Relaxed structures from a DFT study of HBr adsorbed on bare Ta(110)

They can include metastable forms and reference structures, such as a clean host or a free molecule. Learned potentials proposed many of the starting structures, and made any amorphous part.

A slab (BrHTa64), relaxed in r2SCAN+rVV10 with the first 32 atoms held:
66
Lattice="11.4097 0 0 -3.8032 10.7572 0 0 0 24" pbc="T T F"
Ta 0.951 1.345 5
Ta 3.803 1.345 5
Ta 6.656 1.345 5
Ta 9.508 1.345 5
Ta 0 4.034 5
Ta 2.852 4.034 5
Ta 5.705 4.034 5
Ta 8.557 4.034 5
Ta -0.951 6.723 5
Ta 1.902 6.723 5
Ta 4.754 6.723 5
Ta 7.606 6.723 5
Ta -1.902 9.412 5
Ta 0.951 9.412 5
Ta 3.803 9.412 5
Ta 6.656 9.412 5
Ta 0 0 7.329
Ta 2.852 0 7.329
Ta 5.705 0 7.329
Ta 8.557 0 7.329
Ta -0.951 2.689 7.329
Ta 1.902 2.689 7.329
Ta 4.754 2.689 7.329
Ta 7.606 2.689 7.329
Ta -1.902 5.379 7.329
Ta 0.951 5.379 7.329
Ta 3.803 5.379 7.329
Ta 6.656 5.379 7.329
Ta -2.852 8.068 7.329
Ta 0 8.068 7.329
Ta 2.852 8.068 7.329
Ta 5.705 8.068 7.329
Ta 0.956 1.345 9.637
Ta 3.8 1.342 9.633
Ta 9.513 1.343 9.649
Ta -0.007 4.037 9.644
Ta -0.953 6.726 9.641
Ta 1.889 6.73 9.643
Ta 7.613 6.724 9.626
Ta -1.895 9.411 9.645
Ta 0.949 9.411 9.631
Ta 6.665 9.409 9.638
Ta 6.659 1.348 9.66
Ta 2.838 4.043 9.655
Ta 5.698 4.038 9.708
Ta 8.553 4.03 9.651
Ta 4.744 6.726 9.654
Ta 3.801 9.413 9.655
Ta 0.037 0.003 11.875
Ta 2.859 0.012 11.878
Ta 5.719 0.005 11.905
Ta 4.697 2.646 11.945
Ta 7.646 2.635 11.915
Ta -0.945 2.676 11.885
Ta 1.855 2.704 11.881
Ta 0.924 5.409 11.893
Ta 3.719 5.434 11.918
Ta 9.507 5.359 11.877
Ta 6.718 5.456 11.944
Ta 8.558 8.039 11.879
Ta -0.006 8.093 11.877
Ta 2.819 8.073 11.891
Ta 5.696 8.072 11.858
Ta 4.811 10.729 11.881
H 6.133 1.659 12.941
Br 5.293 4.394 13.935

A slab (BrHTa64), relaxed in r2SCAN+rVV10 with the first 32 atoms held:
66
Lattice="11.4097 0 0 -3.8032 10.7572 0 0 0 24" pbc="T T F"
Ta 0.951 1.345 5
Ta 3.803 1.345 5
Ta 6.656 1.345 5
Ta 9.508 1.345 5
Ta 0 4.034 5
Ta 2.852 4.034 5
Ta 5.705 4.034 5
Ta 8.557 4.034 5
Ta -0.951 6.723 5
Ta 1.902 6.723 5
Ta 4.754 6.723 5
Ta 7.606 6.723 5
Ta -1.902 9.412 5
Ta 0.951 9.412 5
Ta 3.803 9.412 5
Ta 6.656 9.412 5
Ta 0 0 7.329
Ta 2.852 0 7.329
Ta 5.705 0 7.329
Ta 8.557 0 7.329
Ta -0.951 2.689 7.329
Ta 1.902 2.689 7.329
Ta 4.754 2.689 7.329
Ta 7.606 2.689 7.329
Ta -1.902 5.379 7.329
Ta 0.951 5.379 7.329
Ta 3.803 5.379 7.329
Ta 6.656 5.379 7.329
Ta -2.852 8.068 7.329
Ta 0 8.068 7.329
Ta 2.852 8.068 7.329
Ta 5.705 8.068 7.329
Ta 0.947 1.348 9.645
Ta 3.802 1.342 9.639
Ta 9.508 1.347 9.637
Ta 0.001 4.035 9.633
Ta 2.843 4.018 9.622
Ta 8.567 4.032 9.643
Ta -1.91 9.419 9.64
Ta 0.943 9.418 9.644
Ta 6.659 9.43 9.617
Ta 6.659 1.341 9.65
Ta 5.714 4.033 9.66
Ta -0.955 6.727 9.653
Ta 1.909 6.723 9.671
Ta 4.753 6.722 9.704
Ta 7.602 6.723 9.658
Ta 3.799 9.408 9.656
Ta 2.826 0.025 11.883
Ta 8.539 0.004 11.869
Ta 11.394 0.001 11.886
Ta -0.936 2.697 11.87
Ta 1.903 2.705 11.886
Ta 4.772 2.651 11.875
Ta 7.635 2.697 11.888
Ta 3.782 5.243 11.916
Ta 0.952 5.401 11.911
Ta 6.708 5.362 11.909
Ta 9.506 5.36 11.889
Ta -0.016 8.11 11.877
Ta 8.546 8.072 11.883
Ta 5.765 8.166 11.923
Ta 1.888 10.744 11.887
Ta 2.828 8.061 11.966
H 1.34 7.123 12.975
Br 4.632 6.786 13.902

A slab (BrHTa64), relaxed in r2SCAN+rVV10 with the first 32 atoms held:
66
Lattice="11.4097 0 0 -3.8032 10.7572 0 0 0 24" pbc="T T F"
Ta 0.951 1.345 5
Ta 3.803 1.345 5
Ta 6.656 1.345 5
Ta 9.508 1.345 5
Ta 0 4.034 5
Ta 2.852 4.034 5
Ta 5.705 4.034 5
Ta 8.557 4.034 5
Ta -0.951 6.723 5
Ta 1.902 6.723 5
Ta 4.754 6.723 5
Ta 7.606 6.723 5
Ta -1.902 9.412 5
Ta 0.951 9.412 5
Ta 3.803 9.412 5
Ta 6.656 9.412 5
Ta 0 0 7.329
Ta 2.852 0 7.329
Ta 5.705 0 7.329
Ta 8.557 0 7.329
Ta -0.951 2.689 7.329
Ta 1.902 2.689 7.329
Ta 4.754 2.689 7.329
Ta 7.606 2.689 7.329
Ta -1.902 5.379 7.329
Ta 0.951 5.379 7.329
Ta 3.803 5.379 7.329
Ta 6.656 5.379 7.329
Ta -2.852 8.068 7.329
Ta 0 8.068 7.329
Ta 2.852 8.068 7.329
Ta 5.705 8.068 7.329
Ta 0.957 1.343 9.645
Ta 3.802 1.343 9.631
Ta 9.517 1.341 9.637
Ta 0.005 4.035 9.637
Ta 2.849 4.031 9.633
Ta 8.562 4.032 9.649
Ta -0.957 6.726 9.645
Ta -1.904 9.415 9.641
Ta 0.938 9.419 9.643
Ta 6.662 9.413 9.626
Ta 6.654 1.345 9.655
Ta 5.709 4.037 9.66
Ta 1.887 6.732 9.655
Ta 4.747 6.727 9.708
Ta 7.603 6.72 9.651
Ta 3.793 9.415 9.654
Ta 2.847 0.025 11.877
Ta 5.671 0.005 11.892
Ta 8.549 0.004 11.858
Ta -0.913 2.692 11.875
Ta 1.907 2.701 11.878
Ta 4.769 2.693 11.904
Ta 7.664 2.661 11.881
Ta 3.745 5.335 11.945
Ta 6.695 5.324 11.916
Ta -1.896 5.364 11.885
Ta 0.905 5.394 11.881
Ta 8.557 8.048 11.877
Ta -0.027 8.099 11.893
Ta 2.769 8.123 11.918
Ta 5.768 8.146 11.944
Ta 7.607 10.728 11.88
H 5.182 4.348 12.94
Br 4.344 7.083 13.935

A slab (BrHTa64), relaxed in r2SCAN+rVV10 with the first 32 atoms held:
66
Lattice="11.4097 0 0 -3.8032 10.7572 0 0 0 24" pbc="T T F"
Ta 0.951 1.345 5
Ta 3.803 1.345 5
Ta 6.656 1.345 5
Ta 9.508 1.345 5
Ta 0 4.034 5
Ta 2.852 4.034 5
Ta 5.705 4.034 5
Ta 8.557 4.034 5
Ta -0.951 6.723 5
Ta 1.902 6.723 5
Ta 4.754 6.723 5
Ta 7.606 6.723 5
Ta -1.902 9.412 5
Ta 0.951 9.412 5
Ta 3.803 9.412 5
Ta 6.656 9.412 5
Ta 0 0 7.329
Ta 2.852 0 7.329
Ta 5.705 0 7.329
Ta 8.557 0 7.329
Ta -0.951 2.689 7.329
Ta 1.902 2.689 7.329
Ta 4.754 2.689 7.329
Ta 7.606 2.689 7.329
Ta -1.902 5.379 7.329
Ta 0.951 5.379 7.329
Ta 3.803 5.379 7.329
Ta 6.656 5.379 7.329
Ta -2.852 8.068 7.329
Ta 0 8.068 7.329
Ta 2.852 8.068 7.329
Ta 5.705 8.068 7.329
Ta 0.951 1.345 9.641
Ta 3.802 1.344 9.645
Ta 9.508 1.345 9.647
Ta 0 4.032 9.645
Ta 7.607 6.725 9.648
Ta -1.901 9.413 9.647
Ta 3.804 9.414 9.647
Ta 6.657 9.414 9.64
Ta 6.652 1.349 9.651
Ta 2.857 4.04 9.66
Ta 5.701 4.038 9.655
Ta 8.552 4.035 9.651
Ta -0.946 6.721 9.651
Ta 1.907 6.721 9.655
Ta 4.749 6.717 9.664
Ta 0.954 9.408 9.651
Ta 0 -0.001 11.878
Ta 2.848 0.001 11.889
Ta 5.705 -0.001 11.887
Ta 8.563 0.002 11.889
Ta -0.948 2.685 11.889
Ta 1.907 2.696 11.869
Ta 4.754 2.677 11.873
Ta 7.621 2.678 11.889
Ta 0.94 5.374 11.873
Ta 6.671 5.379 11.879
Ta 9.507 5.378 11.887
Ta -2.852 8.074 11.889
Ta -0.015 8.077 11.889
Ta 2.848 8.082 11.878
Ta 5.702 8.064 11.868
Ta 3.806 5.382 12.033
Br 4.023 5.667 14.803
H 3.275 4.597 15.428

A slab (BrHTa64), relaxed in r2SCAN+rVV10 with the first 32 atoms held:
66
Lattice="11.4097 0 0 -3.8032 10.7572 0 0 0 24" pbc="T T F"
Ta 0.951 1.345 5
Ta 3.803 1.345 5
Ta 6.656 1.345 5
Ta 9.508 1.345 5
Ta 0 4.034 5
Ta 2.852 4.034 5
Ta 5.705 4.034 5
Ta 8.557 4.034 5
Ta -0.951 6.723 5
Ta 1.902 6.723 5
Ta 4.754 6.723 5
Ta 7.606 6.723 5
Ta -1.902 9.412 5
Ta 0.951 9.412 5
Ta 3.803 9.412 5
Ta 6.656 9.412 5
Ta 0 0 7.329
Ta 2.852 0 7.329
Ta 5.705 0 7.329
Ta 8.557 0 7.329
Ta -0.951 2.689 7.329
Ta 1.902 2.689 7.329
Ta 4.754 2.689 7.329
Ta 7.606 2.689 7.329
Ta -1.902 5.379 7.329
Ta 0.951 5.379 7.329
Ta 3.803 5.379 7.329
Ta 6.656 5.379 7.329
Ta -2.852 8.068 7.329
Ta 0 8.068 7.329
Ta 2.852 8.068 7.329
Ta 5.705 8.068 7.329
Ta 0.955 1.34 9.645
Ta 3.8 1.347 9.641
Ta 9.509 1.34 9.637
Ta 6.651 1.35 9.644
Ta 0.006 4.027 9.637
Ta 2.854 4.028 9.626
Ta 8.56 4.03 9.649
Ta -1.901 9.415 9.631
Ta 0.94 9.423 9.643
Ta 6.657 9.417 9.633
Ta 5.707 4.039 9.651
Ta -0.952 6.725 9.655
Ta 1.895 6.732 9.654
Ta 4.748 6.728 9.709
Ta 7.605 6.719 9.66
Ta 3.79 9.424 9.656
Ta 5.667 0.016 11.893
Ta 8.528 0.039 11.881
Ta 1.929 2.698 11.879
Ta 4.772 2.697 11.877
Ta 7.621 2.688 11.885
Ta 10.469 2.653 11.875
Ta -1.856 5.334 11.88
Ta 3.751 5.294 11.945
Ta 0.944 5.386 11.858
Ta 6.72 5.36 11.915
Ta -0.018 8.098 11.891
Ta 2.771 8.129 11.917
Ta 5.725 8.136 11.945
Ta 8.557 8.053 11.905
Ta 7.597 10.747 11.878
Ta -0.976 10.755 11.877
H 7.133 7.112 12.939
Br 4.275 6.994 13.935

A slab (BrHTa64), relaxed in r2SCAN+rVV10 with the first 32 atoms held:
66
Lattice="11.4097 0 0 -3.8032 10.7572 0 0 0 24" pbc="T T F"
Ta 0.951 1.345 5
Ta 3.803 1.345 5
Ta 6.656 1.345 5
Ta 9.508 1.345 5
Ta 0 4.034 5
Ta 2.852 4.034 5
Ta 5.705 4.034 5
Ta 8.557 4.034 5
Ta -0.951 6.723 5
Ta 1.902 6.723 5
Ta 4.754 6.723 5
Ta 7.606 6.723 5
Ta -1.902 9.412 5
Ta 0.951 9.412 5
Ta 3.803 9.412 5
Ta 6.656 9.412 5
Ta 0 0 7.329
Ta 2.852 0 7.329
Ta 5.705 0 7.329
Ta 8.557 0 7.329
Ta -0.951 2.689 7.329
Ta 1.902 2.689 7.329
Ta 4.754 2.689 7.329
Ta 7.606 2.689 7.329
Ta -1.902 5.379 7.329
Ta 0.951 5.379 7.329
Ta 3.803 5.379 7.329
Ta 6.656 5.379 7.329
Ta -2.852 8.068 7.329
Ta 0 8.068 7.329
Ta 2.852 8.068 7.329
Ta 5.705 8.068 7.329
Ta 0.957 1.337 9.638
Ta 3.805 1.339 9.626
Ta 9.511 1.341 9.649
Ta -0.95 6.726 9.631
Ta 1.891 6.734 9.643
Ta 7.607 6.728 9.633
Ta -1.897 9.408 9.644
Ta 0.948 9.415 9.641
Ta 3.798 9.418 9.644
Ta 6.657 9.407 9.637
Ta 6.658 1.35 9.651
Ta -0.001 4.036 9.655
Ta 2.846 4.043 9.653
Ta 5.699 4.039 9.708
Ta 8.555 4.03 9.66
Ta 4.741 6.735 9.656
Ta 2.88 0.009 11.88
Ta 5.723 0.007 11.877
Ta -0.905 2.646 11.88
Ta 4.702 2.605 11.945
Ta 1.895 2.696 11.858
Ta 7.671 2.67 11.914
Ta 0.933 5.409 11.891
Ta 3.722 5.439 11.917
Ta 6.675 5.447 11.945
Ta 9.508 5.364 11.905
Ta -0.024 8.066 11.878
Ta 2.815 8.084 11.893
Ta 5.676 8.107 11.881
Ta 8.549 8.059 11.877
Ta 7.616 10.72 11.876
Ta 4.769 10.755 11.885
H 8.084 4.422 12.938
Br 5.225 4.304 13.935

A slab (BrHTa64), relaxed in r2SCAN+rVV10 with the first 32 atoms held:
66
Lattice="11.4097 0 0 -3.8032 10.7572 0 0 0 24" pbc="T T F"
Ta 0.951 1.345 5
Ta 3.803 1.345 5
Ta 6.656 1.345 5
Ta 9.508 1.345 5
Ta 0 4.034 5
Ta 2.852 4.034 5
Ta 5.705 4.034 5
Ta 8.557 4.034 5
Ta -0.951 6.723 5
Ta 1.902 6.723 5
Ta 4.754 6.723 5
Ta 7.606 6.723 5
Ta -1.902 9.412 5
Ta 0.951 9.412 5
Ta 3.803 9.412 5
Ta 6.656 9.412 5
Ta 0 0 7.329
Ta 2.852 0 7.329
Ta 5.705 0 7.329
Ta 8.557 0 7.329
Ta -0.951 2.689 7.329
Ta 1.902 2.689 7.329
Ta 4.754 2.689 7.329
Ta 7.606 2.689 7.329
Ta -1.902 5.379 7.329
Ta 0.951 5.379 7.329
Ta 3.803 5.379 7.329
Ta 6.656 5.379 7.329
Ta -2.852 8.068 7.329
Ta 0 8.068 7.329
Ta 2.852 8.068 7.329
Ta 5.705 8.068 7.329
Ta 0.95 1.343 9.64
Ta 3.802 1.344 9.648
Ta 9.508 1.345 9.647
Ta -0.001 4.033 9.647
Ta 7.607 6.725 9.645
Ta -1.902 9.412 9.647
Ta 3.805 9.414 9.645
Ta 6.655 9.412 9.641
Ta 6.653 1.349 9.651
Ta 2.857 4.041 9.664
Ta 5.7 4.037 9.655
Ta 8.552 4.036 9.651
Ta -0.946 6.722 9.651
Ta 1.906 6.719 9.655
Ta 4.75 6.718 9.66
Ta 0.955 9.408 9.652
Ta 0.001 0.001 11.878
Ta 5.705 0.001 11.887
Ta 8.562 -0.001 11.889
Ta 1.904 2.693 11.867
Ta 4.759 2.675 11.879
Ta 7.622 2.68 11.889
Ta 10.459 2.684 11.889
Ta -1.9 5.379 11.887
Ta 0.936 5.378 11.878
Ta 6.667 5.383 11.873
Ta -2.855 8.072 11.889
Ta -0.014 8.079 11.889
Ta 2.853 8.08 11.873
Ta 5.7 8.061 11.869
Ta -0.956 10.756 11.889
Ta 3.8 5.376 12.033
Br 3.61 5.07 14.802
H 4.378 6.126 15.427

A slab (BrHTa64), relaxed in rev-vdW-DF2 with the first 32 atoms held:
66
Lattice="11.4314 0 0 -3.8105 10.7776 0 0 0 24.0456" pbc="T T F"
Ta 0.953 1.348 5.009
Ta 3.81 1.348 5.009
Ta 6.669 1.348 5.009
Ta 9.526 1.348 5.009
Ta 0 4.042 5.009
Ta 2.857 4.042 5.009
Ta 5.716 4.042 5.009
Ta 8.573 4.042 5.009
Ta -0.953 6.736 5.009
Ta 1.906 6.736 5.009
Ta 4.763 6.736 5.009
Ta 7.621 6.736 5.009
Ta -1.906 9.43 5.009
Ta 0.953 9.43 5.009
Ta 3.81 9.43 5.009
Ta 6.669 9.43 5.009
Ta 0 0 7.343
Ta 2.857 0 7.343
Ta 5.716 0 7.343
Ta 8.573 0 7.343
Ta -0.953 2.694 7.343
Ta 1.906 2.694 7.343
Ta 4.763 2.694 7.343
Ta 7.621 2.694 7.343
Ta -1.906 5.389 7.343
Ta 0.953 5.389 7.343
Ta 3.81 5.389 7.343
Ta 6.669 5.389 7.343
Ta -2.857 8.083 7.343
Ta 0 8.083 7.343
Ta 2.857 8.083 7.343
Ta 5.716 8.083 7.343
Ta 0.953 1.348 9.661
Ta 3.81 1.347 9.664
Ta 9.525 1.348 9.666
Ta 6.665 1.351 9.669
Ta 0 4.041 9.664
Ta 2.861 4.047 9.673
Ta 5.71 4.046 9.675
Ta 8.569 4.043 9.669
Ta -0.948 6.734 9.669
Ta 1.911 6.733 9.675
Ta 4.758 6.729 9.681
Ta 7.621 6.736 9.666
Ta -1.904 9.43 9.666
Ta 0.955 9.427 9.669
Ta 3.81 9.431 9.666
Ta 6.67 9.433 9.659
Ta 0 0 11.896
Ta 2.854 0 11.904
Ta 5.716 -0.001 11.904
Ta 8.579 0.003 11.905
Ta -0.952 2.691 11.904
Ta 1.911 2.702 11.889
Ta 4.763 2.683 11.893
Ta 7.631 2.687 11.906
Ta -1.906 5.388 11.904
Ta 0.941 5.385 11.893
Ta 6.684 5.39 11.899
Ta -2.857 8.089 11.905
Ta -0.01 8.09 11.906
Ta 2.854 8.098 11.898
Ta 5.714 8.081 11.886
Ta 3.811 5.389 12.018
Br 4.082 5.772 14.795
H 3.344 4.74 15.542

A slab (BrHTa64), relaxed in vdW-DF2 with the first 32 atoms held:
66
Lattice="11.7143 0 0 -3.9048 11.0444 0 0 0 24.6408" pbc="T T F"
Ta 0.976 1.381 5.133
Ta 3.905 1.381 5.133
Ta 6.834 1.381 5.133
Ta 9.762 1.381 5.133
Ta 0 4.142 5.133
Ta 2.928 4.142 5.133
Ta 5.857 4.142 5.133
Ta 8.786 4.142 5.133
Ta -0.976 6.902 5.133
Ta 1.953 6.902 5.133
Ta 4.881 6.902 5.133
Ta 7.809 6.902 5.133
Ta -1.953 9.663 5.133
Ta 0.976 9.663 5.133
Ta 3.905 9.663 5.133
Ta 6.834 9.663 5.133
Ta 0 0 7.525
Ta 2.928 0 7.525
Ta 5.857 0 7.525
Ta 8.786 0 7.525
Ta -0.976 2.761 7.525
Ta 1.953 2.761 7.525
Ta 4.881 2.761 7.525
Ta 7.809 2.761 7.525
Ta -1.953 5.523 7.525
Ta 0.976 5.523 7.525
Ta 3.905 5.523 7.525
Ta 6.834 5.523 7.525
Ta -2.928 8.283 7.525
Ta 0 8.283 7.525
Ta 2.928 8.283 7.525
Ta 5.857 8.283 7.525
Ta 0.976 1.38 9.902
Ta 3.904 1.38 9.904
Ta 6.832 1.382 9.907
Ta 9.761 1.381 9.905
Ta 0 4.141 9.904
Ta 2.933 4.148 9.914
Ta 5.855 4.144 9.91
Ta 8.784 4.143 9.906
Ta -0.974 6.902 9.906
Ta 1.955 6.901 9.91
Ta 4.877 6.897 9.915
Ta 7.81 6.904 9.905
Ta -1.952 9.664 9.905
Ta 0.978 9.662 9.907
Ta 3.905 9.664 9.905
Ta 6.834 9.665 9.902
Ta 0 0 12.188
Ta 5.857 0 12.194
Ta 8.789 0.003 12.194
Ta 4.882 2.747 12.184
Ta 1.954 2.763 12.181
Ta 7.815 2.757 12.194
Ta 10.737 2.758 12.194
Ta -1.952 5.522 12.194
Ta 0.963 5.519 12.184
Ta 6.848 5.524 12.185
Ta -2.927 8.287 12.194
Ta -0.006 8.287 12.194
Ta 2.926 8.297 12.185
Ta 5.857 8.283 12.182
Ta -0.979 11.042 12.194
Ta 3.905 5.522 12.25
Br 4.136 5.847 15.528
H 3.401 4.823 16.249

A slab (BrHTa64), relaxed in RPBE with the first 32 atoms held:
66
Lattice="11.5683 0 0 -3.8561 10.9067 0 0 0 24.3336" pbc="T T F"
Ta 0.964 1.364 5.069
Ta 3.856 1.364 5.069
Ta 6.748 1.364 5.069
Ta 9.64 1.364 5.069
Ta 0 4.09 5.069
Ta 2.892 4.09 5.069
Ta 5.784 4.09 5.069
Ta 8.676 4.09 5.069
Ta -0.964 6.816 5.069
Ta 1.928 6.816 5.069
Ta 4.82 6.816 5.069
Ta 7.712 6.816 5.069
Ta -1.928 9.543 5.069
Ta 0.964 9.543 5.069
Ta 3.856 9.543 5.069
Ta 6.748 9.543 5.069
Ta 0 0 7.431
Ta 2.892 0 7.431
Ta 5.784 0 7.431
Ta 8.676 0 7.431
Ta -0.964 2.726 7.431
Ta 1.928 2.726 7.431
Ta 4.82 2.726 7.431
Ta 7.712 2.726 7.431
Ta -1.928 5.454 7.431
Ta 0.964 5.454 7.431
Ta 3.856 5.454 7.431
Ta 6.748 5.454 7.431
Ta -2.892 8.18 7.431
Ta 0 8.18 7.431
Ta 2.892 8.18 7.431
Ta 5.784 8.18 7.431
Ta 0.964 1.363 9.776
Ta 3.854 1.363 9.78
Ta 6.745 1.366 9.785
Ta 9.64 1.364 9.781
Ta 0 4.088 9.78
Ta 2.897 4.097 9.796
Ta 5.78 4.093 9.789
Ta 8.672 4.092 9.784
Ta -0.96 6.815 9.785
Ta 1.932 6.814 9.789
Ta 4.815 6.81 9.798
Ta 7.712 6.818 9.781
Ta -1.928 9.543 9.781
Ta 0.967 9.54 9.784
Ta 3.858 9.544 9.781
Ta 6.749 9.545 9.776
Ta 0 -0.001 12.03
Ta 5.784 0 12.039
Ta 8.681 0.004 12.039
Ta 1.931 2.73 12.023
Ta 4.819 2.713 12.027
Ta 7.721 2.72 12.038
Ta 10.603 2.723 12.039
Ta 0.95 5.448 12.027
Ta -1.928 5.453 12.039
Ta 6.762 5.457 12.03
Ta -2.89 8.186 12.039
Ta -0.01 8.186 12.038
Ta 2.89 8.195 12.03
Ta 5.782 8.177 12.026
Ta -0.967 10.905 12.04
Ta 3.859 5.457 12.152
Br 4.068 5.757 15.131
H 3.311 4.72 15.815

A slab (BrHTa64), relaxed in rev-vdW-DF2 with the first 32 atoms held:
66
Lattice="11.4314 0 0 -3.8105 10.7776 0 0 0 24.0456" pbc="T T F"
Ta 0.953 1.348 5.009
Ta 3.81 1.348 5.009
Ta 6.669 1.348 5.009
Ta 9.526 1.348 5.009
Ta 0 4.042 5.009
Ta 2.857 4.042 5.009
Ta 5.716 4.042 5.009
Ta 8.573 4.042 5.009
Ta -0.953 6.736 5.009
Ta 1.906 6.736 5.009
Ta 4.763 6.736 5.009
Ta 7.621 6.736 5.009
Ta -1.906 9.43 5.009
Ta 0.953 9.43 5.009
Ta 3.81 9.43 5.009
Ta 6.669 9.43 5.009
Ta 0 0 7.343
Ta 2.857 0 7.343
Ta 5.716 0 7.343
Ta 8.573 0 7.343
Ta -0.953 2.694 7.343
Ta 1.906 2.694 7.343
Ta 4.763 2.694 7.343
Ta 7.621 2.694 7.343
Ta -1.906 5.389 7.343
Ta 0.953 5.389 7.343
Ta 3.81 5.389 7.343
Ta 6.669 5.389 7.343
Ta -2.857 8.083 7.343
Ta 0 8.083 7.343
Ta 2.857 8.083 7.343
Ta 5.716 8.083 7.343
Ta 2.85 4.025 9.64
Ta 6.673 9.445 9.634
Ta 3.811 1.344 9.658
Ta 6.672 1.343 9.667
Ta 9.526 1.348 9.655
Ta 0.95 1.35 9.662
Ta 0.004 4.043 9.652
Ta 5.723 4.041 9.679
Ta 8.582 4.041 9.664
Ta -0.956 6.74 9.67
Ta 1.913 6.736 9.693
Ta 4.761 6.736 9.724
Ta 7.615 6.736 9.677
Ta -1.912 9.435 9.659
Ta 0.946 9.435 9.665
Ta 3.807 9.426 9.674
Ta 2.832 0.024 11.901
Ta 11.416 0 11.902
Ta -0.936 2.704 11.886
Ta 1.909 2.71 11.902
Ta 4.781 2.661 11.897
Ta 7.648 2.696 11.904
Ta 3.796 5.26 11.938
Ta 0.961 5.406 11.93
Ta 6.726 5.366 11.92
Ta 9.529 5.375 11.905
Ta -0.021 8.122 11.895
Ta 8.56 8.089 11.903
Ta 5.775 8.173 11.943
Ta 1.894 10.766 11.905
Ta 4.748 10.776 11.888
Ta 2.832 8.083 11.985
H 1.339 7.142 13.003
Br 4.567 6.853 13.95

A slab (BrHTa64), relaxed in vdW-DF2 with the first 32 atoms held:
66
Lattice="11.7143 0 0 -3.9048 11.0444 0 0 0 24.6408" pbc="T T F"
Ta 0.976 1.381 5.133
Ta 3.905 1.381 5.133
Ta 6.834 1.381 5.133
Ta 9.762 1.381 5.133
Ta 0 4.142 5.133
Ta 2.928 4.142 5.133
Ta 5.857 4.142 5.133
Ta 8.786 4.142 5.133
Ta -0.976 6.902 5.133
Ta 1.953 6.902 5.133
Ta 4.881 6.902 5.133
Ta 7.809 6.902 5.133
Ta -1.953 9.663 5.133
Ta 0.976 9.663 5.133
Ta 3.905 9.663 5.133
Ta 6.834 9.663 5.133
Ta 0 0 7.525
Ta 2.928 0 7.525
Ta 5.857 0 7.525
Ta 8.786 0 7.525
Ta -0.976 2.761 7.525
Ta 1.953 2.761 7.525
Ta 4.881 2.761 7.525
Ta 7.809 2.761 7.525
Ta -1.953 5.523 7.525
Ta 0.976 5.523 7.525
Ta 3.905 5.523 7.525
Ta 6.834 5.523 7.525
Ta -2.928 8.283 7.525
Ta 0 8.283 7.525
Ta 2.928 8.283 7.525
Ta 5.857 8.283 7.525
Ta 0.974 1.385 9.904
Ta 3.903 1.378 9.895
Ta 6.837 1.376 9.905
Ta 9.763 1.38 9.893
Ta 0.006 4.143 9.89
Ta 2.924 4.129 9.883
Ta 5.863 4.141 9.915
Ta 8.795 4.14 9.899
Ta -0.981 6.907 9.905
Ta 1.959 6.904 9.928
Ta 7.803 6.906 9.912
Ta -1.963 9.67 9.898
Ta 0.967 9.669 9.9
Ta 3.899 9.661 9.912
Ta 6.834 9.676 9.877
Ta 4.878 6.904 9.973
Ta 2.894 0.027 12.188
Ta 8.766 0.002 12.173
Ta 4.896 2.728 12.186
Ta -0.955 2.773 12.173
Ta 1.964 2.791 12.192
Ta 7.84 2.76 12.191
Ta 3.897 5.385 12.24
Ta -1.946 5.508 12.191
Ta 0.98 5.543 12.216
Ta 6.909 5.491 12.188
Ta -0.031 8.331 12.179
Ta 8.766 8.293 12.194
Ta 5.91 8.373 12.245
Ta 1.937 11.029 12.191
Ta 7.787 11.036 12.19
Ta 2.873 8.299 12.27
H 1.346 7.33 13.282
Br 4.58 7.082 14.358

A slab (BrHTa64), relaxed in RPBE with the first 32 atoms held:
66
Lattice="11.5683 0 0 -3.8561 10.9067 0 0 0 24.3336" pbc="T T F"
Ta 0.964 1.364 5.069
Ta 3.856 1.364 5.069
Ta 6.748 1.364 5.069
Ta 9.64 1.364 5.069
Ta 0 4.09 5.069
Ta 2.892 4.09 5.069
Ta 5.784 4.09 5.069
Ta 8.676 4.09 5.069
Ta -0.964 6.816 5.069
Ta 1.928 6.816 5.069
Ta 4.82 6.816 5.069
Ta 7.712 6.816 5.069
Ta -1.928 9.543 5.069
Ta 0.964 9.543 5.069
Ta 3.856 9.543 5.069
Ta 6.748 9.543 5.069
Ta 0 0 7.431
Ta 2.892 0 7.431
Ta 5.784 0 7.431
Ta 8.676 0 7.431
Ta -0.964 2.726 7.431
Ta 1.928 2.726 7.431
Ta 4.82 2.726 7.431
Ta 7.712 2.726 7.431
Ta -1.928 5.454 7.431
Ta 0.964 5.454 7.431
Ta 3.856 5.454 7.431
Ta 6.748 5.454 7.431
Ta -2.892 8.18 7.431
Ta 0 8.18 7.431
Ta 2.892 8.18 7.431
Ta 5.784 8.18 7.431
Ta 0.962 1.367 9.781
Ta 3.855 1.36 9.773
Ta 6.751 1.359 9.785
Ta 9.641 1.364 9.771
Ta 0.004 4.091 9.768
Ta 2.886 4.075 9.757
Ta 5.792 4.089 9.794
Ta 8.685 4.088 9.778
Ta -0.967 6.82 9.785
Ta 1.937 6.816 9.804
Ta 4.819 6.816 9.841
Ta 7.707 6.818 9.791
Ta -1.935 9.549 9.774
Ta 0.957 9.548 9.777
Ta 3.852 9.538 9.791
Ta 6.751 9.557 9.752
Ta 2.864 0.023 12.033
Ta 8.659 0.003 12.021
Ta -0.947 2.737 12.02
Ta 1.937 2.749 12.036
Ta 4.834 2.691 12.03
Ta 7.739 2.732 12.038
Ta 6.811 5.432 12.049
Ta 9.64 5.437 12.039
Ta -0.013 8.219 12.027
Ta 8.664 8.188 12.037
Ta 1.915 10.889 12.038
Ta 7.692 10.9 12.037
Ta 3.841 5.324 12.077
Ta 0.97 5.475 12.062
Ta 2.862 8.174 12.119
Ta 5.839 8.273 12.083
H 1.348 7.231 13.135
Br 4.615 6.939 14.12
